Relaxed crystal structures

LuRuSi (Pnma), relaxed in r2SCAN:
{"group": "Pnma", "cell": {"a": 6.833, "b": 4.226, "c": 7.066}, "sites": [["Lu", "4c", -0.0085, 0.25, 0.1877], ["Ru", "4c", 0.1553, 0.25, 0.564], ["Si", "4c", 0.3007, 0.25, 0.8924]]}

LuPt2 (Imma), relaxed in r2SCAN:
{"group": "Imma", "cell": {"a": 4.091, "b": 6.819, "c": 8.261}, "sites": [["Lu", "4e", 0, 0.25, 0.0586], ["Pt", "8h", 0, 0.0374, 0.6529]]}

LuIrAl (Pnma), relaxed in r2SCAN:
{"group": "Pnma", "cell": {"a": 6.714, "b": 4.158, "c": 7.833}, "sites": [["Lu", "4c", 0.0325, 0.25, 0.1767], ["Al", "4c", 0.1384, 0.25, 0.5584], ["Ir", "4c", 0.2653, 0.25, 0.8752]]}

LuPtB (Pnma), relaxed in PBE:
{"group": "Pnma", "cell": {"a": 6.368, "b": 3.781, "c": 7.537}, "sites": [["Lu", "4c", 0.0262, 0.25, 0.1839], ["Pt", "4c", 0.1562, 0.25, 0.5572], ["B", "4c", 0.2942, 0.25, 0.8937]]}

LuReSi (Pnma), relaxed in r2SCAN:
{"group": "Pnma", "cell": {"a": 7.077, "b": 3.548, "c": 8.125}, "sites": [["Lu", "4c", 0.035, 0.25, 0.1678], ["Re", "4c", 0.1363, 0.25, 0.5652], ["Si", "4c", 0.2747, 0.25, 0.8678]]}
